Relaxed structures from a DFT study of the reaction RuO4 → RuO3* + O* at a full inhibitor layer of trimethoxy(phenyl)silane (bound by SiPh(OMe)3 → SiC8H11O2* + CH3O*; 1.1 per nm²), less one molecule per cell, on bare TiN(100)

They can include metastable forms and reference structures, such as a clean host or a free molecule. Learned potentials proposed many of the starting structures, and made any amorphous part.

A slab (C18H28N80O10RuSi2Ti80), relaxed in r2SCAN+rVV10 with the first 80 atoms held:
219
Lattice="13.3585 0 0 0 13.3585 0 0 0 25" pbc="T T F"
N 0 0 6
N 6.679 0 6
Ti 4.676 0.668 6
Ti 11.355 0.668 6
N 2.672 1.336 6
N 9.351 1.336 6
Ti 0.668 2.004 6
Ti 7.347 2.004 6
N 5.343 2.672 6
N 12.023 2.672 6
Ti 3.34 3.34 6
Ti 10.019 3.34 6
N 1.336 4.008 6
N 8.015 4.008 6
Ti 6.011 4.676 6
Ti 12.691 4.676 6
N 4.008 5.343 6
N 10.687 5.343 6
Ti 2.004 6.011 6
Ti 8.683 6.011 6
N 0 6.679 6
N 6.679 6.679 6
Ti 4.676 7.347 6
Ti 11.355 7.347 6
N 2.672 8.015 6
N 9.351 8.015 6
Ti 0.668 8.683 6
Ti 7.347 8.683 6
N 5.343 9.351 6
N 12.023 9.351 6
Ti 3.34 10.019 6
Ti 10.019 10.019 6
N 1.336 10.687 6
N 8.015 10.687 6
Ti 6.011 11.355 6
Ti 12.691 11.355 6
N 4.008 12.023 6
N 10.687 12.023 6
Ti 2.004 12.691 6
Ti 8.683 12.691 6
Ti 0 0 8.112
Ti 6.679 0 8.112
N 4.676 0.668 8.112
N 11.355 0.668 8.112
Ti 2.672 1.336 8.112
Ti 9.351 1.336 8.112
N 0.668 2.004 8.112
N 7.347 2.004 8.112
Ti 5.343 2.672 8.112
Ti 12.023 2.672 8.112
N 3.34 3.34 8.112
N 10.019 3.34 8.112
Ti 1.336 4.008 8.112
Ti 8.015 4.008 8.112
N 6.011 4.676 8.112
N 12.691 4.676 8.112
Ti 4.008 5.343 8.112
Ti 10.687 5.343 8.112
N 2.004 6.011 8.112
N 8.683 6.011 8.112
Ti 0 6.679 8.112
Ti 6.679 6.679 8.112
N 4.676 7.347 8.112
N 11.355 7.347 8.112
Ti 2.672 8.015 8.112
Ti 9.351 8.015 8.112
N 0.668 8.683 8.112
N 7.347 8.683 8.112
Ti 5.343 9.351 8.112
Ti 12.023 9.351 8.112
N 3.34 10.019 8.112
N 10.019 10.019 8.112
Ti 1.336 10.687 8.112
Ti 8.015 10.687 8.112
N 6.011 11.355 8.112
N 12.691 11.355 8.112
Ti 4.008 12.023 8.112
Ti 10.687 12.023 8.112
N 2.004 12.691 8.112
N 8.683 12.691 8.112
N 6.682 0.001 10.23
Ti 4.664 0.639 10.201
N 2.676 1.343 10.23
N 9.351 1.344 10.236
Ti 0.664 1.998 10.217
Ti 7.365 2.025 10.213
N 5.346 2.664 10.23
N 12.019 2.685 10.247
Ti 3.352 3.356 10.227
Ti 9.998 3.357 10.23
N 1.327 4.012 10.234
Ti 6.038 4.677 10.209
Ti 12.663 4.724 10.203
N 4.01 5.345 10.248
N 10.688 5.344 10.241
Ti 1.989 6.028 10.219
Ti 8.725 6.009 10.218
N 6.69 6.677 10.247
N 13.354 6.679 10.235
Ti 4.661 7.342 10.247
N 2.657 8.028 10.23
N 9.353 8.008 10.236
Ti 0.627 8.649 10.198
Ti 7.38 8.667 10.213
N 5.352 9.339 10.241
N 12.024 9.348 10.235
Ti 3.353 10.029 10.216
Ti 10.053 9.977 10.205
N 1.328 10.682 10.235
N 8.019 10.685 10.241
Ti 12.661 11.337 10.219
Ti 5.974 11.353 10.211
N 10.682 12.009 10.242
Ti 2.03 12.693 10.206
Ti 8.705 12.695 10.229
N 0.002 13.349 10.242
Ti 11.346 0.67 10.259
N 8.017 4.017 10.265
Ti 11.351 7.356 10.281
N 4.005 12.021 10.255
Ti 2.679 1.362 12.224
Ti 5.372 2.662 12.211
Ti 12.092 2.736 12.23
Ti 1.342 3.987 12.213
Ti 6.757 6.648 12.219
Ti 2.563 8.066 12.247
Ti 5.382 9.454 12.233
Ti 1.346 10.712 12.206
Ti 8.008 10.699 12.212
Ti 6.656 13.315 12.209
Ti 0.091 13.351 12.223
N 4.68 0.679 12.336
Ti 9.217 1.382 12.269
N 7.316 1.988 12.347
N 10.021 3.337 12.327
N 12.712 4.648 12.315
N 6.005 4.678 12.318
Ti 3.983 5.216 12.285
N 2.015 5.996 12.32
N 8.654 6.012 12.33
N 11.341 7.344 12.306
N 0.689 8.697 12.312
N 3.341 10.024 12.333
N 10.01 10.034 12.338
N 12.712 11.363 12.335
Ti 10.659 11.907 12.272
N 0.675 2.002 12.379
N 3.345 3.318 12.401
N 7.343 8.687 12.357
N 6.021 11.362 12.357
N 1.996 12.7 12.357
N 8.668 12.685 12.358
Ti 3.98 12.032 12.516
N 11.366 0.678 12.619
Ti 7.982 4.014 12.619
Ti 10.645 5.296 12.638
N 4.69 7.359 12.594
Ti 0.027 6.627 12.671
Ti 9.31 8.072 12.689
Ti 12.096 9.364 12.686
Si 11.027 0.533 14.286
Si 4.335 7.27 14.266
Ru 11.506 7.361 14.289
O 9.536 1.267 14.448
O 7.947 3.994 14.427
O 10.803 5.436 14.379
O 0.047 6.653 14.445
O 2.854 7.986 14.409
O 9.55 8.02 14.415
O 12.159 9.293 14.447
O 3.97 12.099 14.396
O 4.107 5.636 14.505
O 10.85 12.27 14.499
H 11.403 3.321 14.808
H 2.605 0.212 14.901
H 4.822 10.067 14.949
H 2.488 9.88 15.149
H 7.696 1.648 15.227
H 2.145 5.525 15.207
C 3.566 13.132 15.228
H 8.149 13.273 15.19
H 4.309 0.588 15.255
C 12.207 2.787 15.317
H 3.121 4.025 15.286
H 1.147 8.683 15.283
H 9.669 10.797 15.32
C 8.504 0.933 15.377
C 12.234 1.382 15.377
C 3.132 5.106 15.423
C 5.566 8.056 15.369
C 2.222 8.843 15.373
C 5.597 9.46 15.417
C 10.473 11.465 15.631
C 8.44 4.301 15.692
H 8.788 5.337 15.727
H 13.148 4.633 15.845
C 13.183 3.551 15.945
H 9.297 3.663 15.938
H 11.326 10.852 15.913
H 6.578 6.247 15.956
C 6.575 7.33 16.012
C 13.261 0.756 16.093
C 6.615 10.113 16.102
H 6.62 11.198 16.134
H 13.315 13.031 16.134
H 3.424 12.771 16.256
H 8.881 1.015 16.4
H 7.656 4.141 16.446
H 3.429 5.342 16.448
H 2.57 8.585 16.375
H 10.147 12.105 16.455
C 0.82 2.911 16.676
C 7.585 7.988 16.7
C 7.602 9.377 16.748
C 0.857 1.521 16.755
H 1.57 3.494 17.199
H 8.375 7.42 17.174
H 1.637 1.032 17.327
H 8.397 9.884 17.282

A slab (C18H28N80O10RuSi2Ti80), relaxed in r2SCAN+rVV10 with the first 80 atoms held:
219
Lattice="13.3585 0 0 0 13.3585 0 0 0 25" pbc="T T F"
N 0 0 6
N 6.679 0 6
Ti 4.676 0.668 6
Ti 11.355 0.668 6
N 2.672 1.336 6
N 9.351 1.336 6
Ti 0.668 2.004 6
Ti 7.347 2.004 6
N 5.343 2.672 6
N 12.023 2.672 6
Ti 3.34 3.34 6
Ti 10.019 3.34 6
N 1.336 4.008 6
N 8.015 4.008 6
Ti 6.011 4.676 6
Ti 12.691 4.676 6
N 4.008 5.343 6
N 10.687 5.343 6
Ti 2.004 6.011 6
Ti 8.683 6.011 6
N 0 6.679 6
N 6.679 6.679 6
Ti 4.676 7.347 6
Ti 11.355 7.347 6
N 2.672 8.015 6
N 9.351 8.015 6
Ti 0.668 8.683 6
Ti 7.347 8.683 6
N 5.343 9.351 6
N 12.023 9.351 6
Ti 3.34 10.019 6
Ti 10.019 10.019 6
N 1.336 10.687 6
N 8.015 10.687 6
Ti 6.011 11.355 6
Ti 12.691 11.355 6
N 4.008 12.023 6
N 10.687 12.023 6
Ti 2.004 12.691 6
Ti 8.683 12.691 6
Ti 0 0 8.112
Ti 6.679 0 8.112
N 4.676 0.668 8.112
N 11.355 0.668 8.112
Ti 2.672 1.336 8.112
Ti 9.351 1.336 8.112
N 0.668 2.004 8.112
N 7.347 2.004 8.112
Ti 5.343 2.672 8.112
Ti 12.023 2.672 8.112
N 3.34 3.34 8.112
N 10.019 3.34 8.112
Ti 1.336 4.008 8.112
Ti 8.015 4.008 8.112
N 6.011 4.676 8.112
N 12.691 4.676 8.112
Ti 4.008 5.343 8.112
Ti 10.687 5.343 8.112
N 2.004 6.011 8.112
N 8.683 6.011 8.112
Ti 0 6.679 8.112
Ti 6.679 6.679 8.112
N 4.676 7.347 8.112
N 11.355 7.347 8.112
Ti 2.672 8.015 8.112
Ti 9.351 8.015 8.112
N 0.668 8.683 8.112
N 7.347 8.683 8.112
Ti 5.343 9.351 8.112
Ti 12.023 9.351 8.112
N 3.34 10.019 8.112
N 10.019 10.019 8.112
Ti 1.336 10.687 8.112
Ti 8.015 10.687 8.112
N 6.011 11.355 8.112
N 12.691 11.355 8.112
Ti 4.008 12.023 8.112
Ti 10.687 12.023 8.112
N 2.004 12.691 8.112
N 8.683 12.691 8.112
N 6.681 0.001 10.23
Ti 4.664 0.641 10.203
N 2.677 1.346 10.231
N 9.351 1.345 10.243
Ti 0.666 1.994 10.216
Ti 7.362 2.022 10.218
N 5.346 2.666 10.234
N 12.021 2.685 10.246
Ti 3.355 3.364 10.234
Ti 10 3.359 10.227
N 1.328 4.013 10.235
Ti 6.034 4.681 10.213
Ti 12.662 4.729 10.202
N 10.687 5.344 10.236
Ti 1.992 6.03 10.222
Ti 8.726 6.009 10.215
N 13.357 6.679 10.234
Ti 4.657 7.341 10.161
N 2.664 8.026 10.244
N 9.353 8.008 10.235
Ti 0.632 8.644 10.2
Ti 7.382 8.665 10.213
N 5.35 9.337 10.247
N 12.028 9.346 10.233
Ti 3.349 10.028 10.216
Ti 10.056 9.976 10.201
N 1.329 10.68 10.237
N 8.017 10.685 10.239
Ti 12.663 11.339 10.221
Ti 5.97 11.363 10.212
N 10.683 12.008 10.233
Ti 2.031 12.693 10.208
Ti 8.704 12.696 10.229
N 0.003 13.349 10.243
Ti 11.346 0.666 10.264
N 8.015 4.017 10.263
N 4.012 5.351 10.259
N 6.684 6.68 10.253
Ti 11.349 7.352 10.286
N 4.003 12.02 10.261
Ti 2.683 1.362 12.225
Ti 5.371 2.667 12.218
Ti 12.089 2.737 12.221
Ti 1.342 3.991 12.213
Ti 6.75 6.652 12.222
Ti 5.366 9.44 12.226
Ti 1.351 10.706 12.207
Ti 8.008 10.699 12.203
Ti 6.657 13.32 12.213
Ti 0.097 13.352 12.23
N 4.679 0.677 12.337
Ti 9.217 1.385 12.277
N 10.025 3.334 12.317
N 12.707 4.642 12.321
N 5.996 4.686 12.321
Ti 3.982 5.227 12.313
N 2.014 6.004 12.322
N 8.65 6.013 12.332
N 11.347 7.342 12.309
Ti 2.566 8.059 12.273
N 0.694 8.694 12.322
N 7.35 8.691 12.345
N 3.34 10.02 12.334
N 10.009 10.032 12.329
N 12.713 11.359 12.333
Ti 10.657 11.906 12.261
N 0.675 2.003 12.373
N 7.316 1.99 12.359
N 3.346 3.326 12.4
N 6.019 11.351 12.356
N 2.001 12.698 12.362
N 8.666 12.683 12.359
Ti 3.978 12.028 12.543
N 11.361 0.67 12.593
Ti 7.981 4.012 12.58
Ti 10.647 5.292 12.673
Ti 0.027 6.624 12.681
Ti 9.321 8.066 12.675
Ti 12.095 9.368 12.68
N 4.762 7.399 12.781
Si 11.041 0.503 14.263
Ru 11.447 7.34 14.298
O 7.92 4.071 14.396
O 10.763 5.407 14.416
O 0.001 6.652 14.446
Si 4.278 7.256 14.406
O 9.496 8.032 14.418
O 12.102 9.282 14.439
O 4.1 12.062 14.409
O 9.606 1.299 14.466
O 3.976 5.608 14.503
O 2.777 7.967 14.456
O 10.818 12.234 14.455
H 7.046 8.427 14.675
H 5.506 0.131 14.904
H 2.862 3.989 15.046
H 8.326 5.952 15.139
H 1.109 8.98 15.061
H 2.648 9.933 15.112
H 2.012 5.558 15.201
H 5.988 11.797 15.207
C 5.137 12.497 15.223
C 12.389 1.178 15.301
H 11.609 3.214 15.298
C 2.962 5.033 15.34
C 2.173 8.965 15.3
H 9.028 11.573 15.271
C 7.8 5.03 15.409
H 10.426 10.451 15.362
H 0.112 12.667 15.408
H 8.077 2.166 15.491
C 12.445 2.56 15.548
C 10.104 11.488 15.455
C 0.143 0.378 15.604
H 8.11 0.375 15.566
C 8.711 1.287 15.586
H 6.74 5.249 15.596
C 6.603 8.339 15.661
C 5.311 7.827 15.825
C 0.224 3.12 16.118
C 1.281 0.944 16.168
H 0.251 4.19 16.299
H 8.244 4.653 16.338
H 2.306 8.691 16.346
H 4.803 12.591 16.264
H 2.137 0.32 16.395
C 1.31 2.309 16.439
H 3.282 5.08 16.385
H 10.342 11.88 16.446
H 9.284 1.333 16.515
H 8.388 9.047 16.591
C 7.375 8.702 16.759
H 2.191 2.741 16.9
C 4.812 7.693 17.132
H 3.819 7.287 17.301
C 6.858 8.576 18.041
C 5.575 8.068 18.228
H 7.455 8.86 18.9
H 5.173 7.959 19.228

A slab (C18H28N80O10RuSi2Ti80), relaxed in r2SCAN+rVV10 with the first 80 atoms held:
219
Lattice="13.3585 0 0 0 13.3585 0 0 0 25" pbc="T T F"
N 0 0 6
N 6.679 0 6
Ti 4.676 0.668 6
Ti 11.355 0.668 6
N 2.672 1.336 6
N 9.351 1.336 6
Ti 0.668 2.004 6
Ti 7.347 2.004 6
N 5.343 2.672 6
N 12.023 2.672 6
Ti 3.34 3.34 6
Ti 10.019 3.34 6
N 1.336 4.008 6
N 8.015 4.008 6
Ti 6.011 4.676 6
Ti 12.691 4.676 6
N 4.008 5.343 6
N 10.687 5.343 6
Ti 2.004 6.011 6
Ti 8.683 6.011 6
N 0 6.679 6
N 6.679 6.679 6
Ti 4.676 7.347 6
Ti 11.355 7.347 6
N 2.672 8.015 6
N 9.351 8.015 6
Ti 0.668 8.683 6
Ti 7.347 8.683 6
N 5.343 9.351 6
N 12.023 9.351 6
Ti 3.34 10.019 6
Ti 10.019 10.019 6
N 1.336 10.687 6
N 8.015 10.687 6
Ti 6.011 11.355 6
Ti 12.691 11.355 6
N 4.008 12.023 6
N 10.687 12.023 6
Ti 2.004 12.691 6
Ti 8.683 12.691 6
Ti 0 0 8.112
Ti 6.679 0 8.112
N 4.676 0.668 8.112
N 11.355 0.668 8.112
Ti 2.672 1.336 8.112
Ti 9.351 1.336 8.112
N 0.668 2.004 8.112
N 7.347 2.004 8.112
Ti 5.343 2.672 8.112
Ti 12.023 2.672 8.112
N 3.34 3.34 8.112
N 10.019 3.34 8.112
Ti 1.336 4.008 8.112
Ti 8.015 4.008 8.112
N 6.011 4.676 8.112
N 12.691 4.676 8.112
Ti 4.008 5.343 8.112
Ti 10.687 5.343 8.112
N 2.004 6.011 8.112
N 8.683 6.011 8.112
Ti 0 6.679 8.112
Ti 6.679 6.679 8.112
N 4.676 7.347 8.112
N 11.355 7.347 8.112
Ti 2.672 8.015 8.112
Ti 9.351 8.015 8.112
N 0.668 8.683 8.112
N 7.347 8.683 8.112
Ti 5.343 9.351 8.112
Ti 12.023 9.351 8.112
N 3.34 10.019 8.112
N 10.019 10.019 8.112
Ti 1.336 10.687 8.112
Ti 8.015 10.687 8.112
N 6.011 11.355 8.112
N 12.691 11.355 8.112
Ti 4.008 12.023 8.112
Ti 10.687 12.023 8.112
N 2.004 12.691 8.112
N 8.683 12.691 8.112
N 6.682 0.001 10.23
Ti 4.664 0.638 10.202
N 2.675 1.342 10.227
N 9.351 1.344 10.238
Ti 0.663 1.999 10.209
Ti 7.365 2.025 10.213
N 5.345 2.664 10.228
N 12.018 2.685 10.243
Ti 3.349 3.357 10.227
Ti 9.999 3.357 10.232
N 1.327 4.013 10.235
Ti 6.037 4.677 10.213
Ti 12.663 4.723 10.207
N 4.01 5.345 10.245
N 10.688 5.343 10.24
Ti 1.99 6.029 10.22
Ti 8.727 6.009 10.218
N 6.69 6.677 10.245
N 13.356 6.68 10.234
Ti 4.661 7.342 10.245
N 2.659 8.028 10.239
N 9.353 8.008 10.235
Ti 0.63 8.648 10.2
Ti 7.379 8.669 10.214
N 5.351 9.34 10.242
N 12.025 9.347 10.234
Ti 3.352 10.031 10.217
Ti 10.052 9.975 10.203
N 1.328 10.681 10.238
N 8.018 10.685 10.243
Ti 12.66 11.337 10.221
Ti 5.973 11.356 10.216
N 10.681 12.007 10.24
Ti 2.026 12.692 10.205
Ti 8.703 12.694 10.233
N 0 13.349 10.238
Ti 11.345 0.669 10.272
N 8.017 4.016 10.268
Ti 11.352 7.355 10.291
N 4.004 12.021 10.258
Ti 2.676 1.363 12.22
Ti 5.37 2.659 12.206
Ti 12.093 2.733 12.232
Ti 1.343 3.984 12.219
Ti 6.76 6.65 12.215
Ti 5.378 9.454 12.232
Ti 1.347 10.709 12.208
Ti 8.007 10.697 12.214
Ti 6.658 13.319 12.211
Ti 0.094 13.355 12.223
N 4.678 0.68 12.33
Ti 9.22 1.384 12.269
N 0.673 2.001 12.344
N 10.02 3.337 12.332
N 6.004 4.679 12.326
N 12.712 4.651 12.31
Ti 3.971 5.215 12.279
N 2.018 5.997 12.319
N 8.657 6.011 12.33
N 11.344 7.344 12.303
Ti 2.576 8.068 12.264
N 0.697 8.697 12.316
N 3.341 10.031 12.342
N 10.008 10.032 12.337
N 12.712 11.363 12.334
Ti 10.655 11.905 12.267
N 7.314 1.988 12.351
N 3.344 3.315 12.399
N 7.342 8.687 12.357
N 6.019 11.364 12.364
N 1.994 12.7 12.351
N 8.667 12.686 12.365
Ti 3.971 12.04 12.516
N 11.352 0.667 12.574
Ti 7.985 4.012 12.605
Ti 10.652 5.293 12.641
N 4.695 7.355 12.595
Ti 0.037 6.628 12.663
Ti 9.313 8.07 12.684
Ti 12.097 9.366 12.682
Si 11.062 0.538 14.253
Si 4.398 7.222 14.28
Ru 11.499 7.364 14.283
O 7.931 3.989 14.434
O 10.811 5.434 14.382
O 0.037 6.66 14.434
O 2.937 7.973 14.42
O 9.547 8.027 14.412
O 12.15 9.295 14.441
O 4.03 12.136 14.406
O 9.596 1.295 14.481
O 4.143 5.589 14.5
O 10.861 12.284 14.497
H 5.941 12.74 14.912
H 11.457 3.326 14.996
H 5.791 4.441 15.046
H 4.682 0.621 15.079
H 4.812 9.982 15.129
C 12.422 1.375 15.156
H 7.721 1.563 15.227
C 12.38 2.781 15.188
C 4.878 12.899 15.187
H 8.286 13.222 15.219
H 4.192 3.705 15.277
C 0.282 0.725 15.409
C 8.572 0.904 15.4
H 0.119 4.609 15.438
C 4.763 4.629 15.365
C 5.654 7.986 15.383
H 1.189 8.417 15.378
H 2.42 9.731 15.364
H 9.965 10.656 15.371
H 0.342 12.997 15.375
C 0.171 3.523 15.458
C 2.246 8.657 15.478
C 5.624 9.384 15.542
C 1.426 1.465 15.693
C 1.367 2.858 15.712
C 8.505 4.223 15.682
H 8.901 5.24 15.742
C 10.616 11.479 15.665
H 6.805 6.202 15.785
H 2.36 0.949 15.89
H 2.257 3.435 15.933
H 9.344 3.542 15.86
C 6.727 7.272 15.931
H 11.559 11.054 16.003
C 6.637 10.028 16.246
H 4.774 12.637 16.25
H 8.926 1.023 16.426
H 4.734 4.982 16.398
H 2.63 8.324 16.443
H 6.604 11.103 16.368
H 10.152 12.086 16.445
H 7.756 4.064 16.474
C 7.727 7.919 16.641
C 7.677 9.297 16.806
H 8.56 7.353 17.037
H 8.463 9.802 17.355

A slab (C18H28N80O10RuSi2Ti80), relaxed in r2SCAN+rVV10 with the first 80 atoms held:
219
Lattice="13.3585 0 0 0 13.3585 0 0 0 25" pbc="T T F"
N 0 0 6
N 6.679 0 6
Ti 4.676 0.668 6
Ti 11.355 0.668 6
N 2.672 1.336 6
N 9.351 1.336 6
Ti 0.668 2.004 6
Ti 7.347 2.004 6
N 5.343 2.672 6
N 12.023 2.672 6
Ti 3.34 3.34 6
Ti 10.019 3.34 6
N 1.336 4.008 6
N 8.015 4.008 6
Ti 6.011 4.676 6
Ti 12.691 4.676 6
N 4.008 5.343 6
N 10.687 5.343 6
Ti 2.004 6.011 6
Ti 8.683 6.011 6
N 0 6.679 6
N 6.679 6.679 6
Ti 4.676 7.347 6
Ti 11.355 7.347 6
N 2.672 8.015 6
N 9.351 8.015 6
Ti 0.668 8.683 6
Ti 7.347 8.683 6
N 5.343 9.351 6
N 12.023 9.351 6
Ti 3.34 10.019 6
Ti 10.019 10.019 6
N 1.336 10.687 6
N 8.015 10.687 6
Ti 6.011 11.355 6
Ti 12.691 11.355 6
N 4.008 12.023 6
N 10.687 12.023 6
Ti 2.004 12.691 6
Ti 8.683 12.691 6
Ti 0 0 8.112
Ti 6.679 0 8.112
N 4.676 0.668 8.112
N 11.355 0.668 8.112
Ti 2.672 1.336 8.112
Ti 9.351 1.336 8.112
N 0.668 2.004 8.112
N 7.347 2.004 8.112
Ti 5.343 2.672 8.112
Ti 12.023 2.672 8.112
N 3.34 3.34 8.112
N 10.019 3.34 8.112
Ti 1.336 4.008 8.112
Ti 8.015 4.008 8.112
N 6.011 4.676 8.112
N 12.691 4.676 8.112
Ti 4.008 5.343 8.112
Ti 10.687 5.343 8.112
N 2.004 6.011 8.112
N 8.683 6.011 8.112
Ti 0 6.679 8.112
Ti 6.679 6.679 8.112
N 4.676 7.347 8.112
N 11.355 7.347 8.112
Ti 2.672 8.015 8.112
Ti 9.351 8.015 8.112
N 0.668 8.683 8.112
N 7.347 8.683 8.112
Ti 5.343 9.351 8.112
Ti 12.023 9.351 8.112
N 3.34 10.019 8.112
N 10.019 10.019 8.112
Ti 1.336 10.687 8.112
Ti 8.015 10.687 8.112
N 6.011 11.355 8.112
N 12.691 11.355 8.112
Ti 4.008 12.023 8.112
Ti 10.687 12.023 8.112
N 2.004 12.691 8.112
N 8.683 12.691 8.112
N 6.682 0.001 10.229
Ti 4.664 0.639 10.201
N 2.675 1.342 10.227
N 9.351 1.344 10.238
Ti 0.662 1.998 10.207
Ti 7.364 2.025 10.214
N 5.346 2.664 10.229
N 12.017 2.685 10.243
Ti 3.35 3.357 10.228
Ti 9.999 3.357 10.232
N 1.327 4.013 10.234
Ti 6.037 4.678 10.214
Ti 12.663 4.722 10.206
N 4.01 5.345 10.246
N 10.688 5.343 10.24
Ti 1.99 6.028 10.22
Ti 8.726 6.01 10.218
N 6.691 6.677 10.245
N 13.356 6.68 10.235
Ti 4.661 7.343 10.25
N 2.659 8.028 10.243
N 9.353 8.008 10.236
Ti 0.631 8.649 10.2
Ti 7.379 8.668 10.214
N 5.351 9.341 10.243
N 12.026 9.347 10.234
Ti 3.352 10.031 10.215
Ti 10.053 9.975 10.203
N 1.328 10.681 10.238
N 8.018 10.685 10.242
Ti 12.661 11.337 10.22
Ti 5.973 11.356 10.214
N 10.681 12.007 10.24
Ti 2.026 12.692 10.205
Ti 8.703 12.695 10.232
N 0 13.349 10.238
Ti 11.346 0.669 10.274
N 8.016 4.017 10.268
Ti 11.353 7.355 10.282
N 4.004 12.022 10.258
Ti 2.675 1.363 12.22
Ti 5.37 2.66 12.207
Ti 12.092 2.733 12.231
Ti 1.343 3.984 12.219
Ti 6.761 6.652 12.215
Ti 5.376 9.455 12.232
Ti 1.348 10.711 12.208
Ti 8.007 10.697 12.213
Ti 6.658 13.318 12.21
Ti 0.095 13.355 12.224
N 4.678 0.679 12.328
Ti 9.22 1.383 12.268
N 0.672 2.001 12.341
N 10.019 3.337 12.332
N 12.711 4.649 12.307
N 6.003 4.68 12.329
Ti 3.969 5.215 12.28
N 2.018 5.997 12.319
N 8.657 6.012 12.33
N 11.342 7.345 12.302
Ti 2.575 8.068 12.27
N 0.697 8.697 12.317
N 3.341 10.034 12.335
N 10.01 10.031 12.336
N 12.711 11.361 12.334
Ti 10.656 11.904 12.268
N 7.314 1.988 12.351
N 3.343 3.315 12.4
N 7.343 8.688 12.358
N 6.019 11.364 12.362
N 1.994 12.7 12.35
N 8.667 12.686 12.363
Ti 3.971 12.041 12.522
N 11.351 0.665 12.574
Ti 7.985 4.013 12.607
Ti 10.649 5.293 12.641
N 4.694 7.358 12.598
Ti 0.03 6.625 12.659
Ti 9.314 8.072 12.684
Ti 12.099 9.362 12.684
Si 11.061 0.534 14.253
Si 4.408 7.216 14.282
Ru 11.512 7.357 14.283
O 7.937 3.99 14.436
O 10.812 5.433 14.383
O 0.038 6.635 14.429
O 2.955 7.985 14.436
O 9.562 8.029 14.41
O 12.166 9.286 14.443
O 4.036 12.146 14.404
O 9.595 1.292 14.483
O 4.136 5.587 14.515
O 10.854 12.28 14.497
H 5.952 12.712 14.934
H 11.477 3.321 15.003
H 5.814 4.461 15.023
H 4.72 0.624 15.064
C 12.429 1.363 15.152
H 7.718 1.549 15.226
C 12.398 2.769 15.185
H 4.761 9.955 15.206
C 4.89 12.899 15.189
H 8.288 13.211 15.21
H 4.232 3.703 15.291
H 1.235 8.722 15.274
C 0.288 0.704 15.387
C 8.57 0.892 15.397
C 0.198 3.502 15.441
H 0.153 4.589 15.424
C 4.792 4.635 15.365
C 5.663 7.979 15.385
H 10.01 10.627 15.374
H 0.339 12.976 15.352
C 2.173 8.28 15.607
C 5.592 9.369 15.598
C 1.441 1.434 15.656
C 1.392 2.828 15.678
C 8.513 4.206 15.686
H 6.873 6.218 15.704
C 10.629 11.474 15.669
H 2.374 0.911 15.839
H 8.921 5.217 15.755
H 2.29 3.398 15.884
H 9.344 3.513 15.857
C 6.763 7.278 15.896
H 11.583 11.088 16.021
H 1.943 7.356 16.137
H 2.735 8.968 16.242
C 6.587 10.014 16.326
H 4.763 12.655 16.253
H 8.921 1.008 16.425
H 4.782 4.989 16.398
H 10.136 12.069 16.441
H 7.763 4.049 16.477
H 6.521 11.082 16.495
C 7.747 7.927 16.626
C 7.654 9.293 16.848
H 8.6 7.37 16.991
H 8.425 9.801 17.416
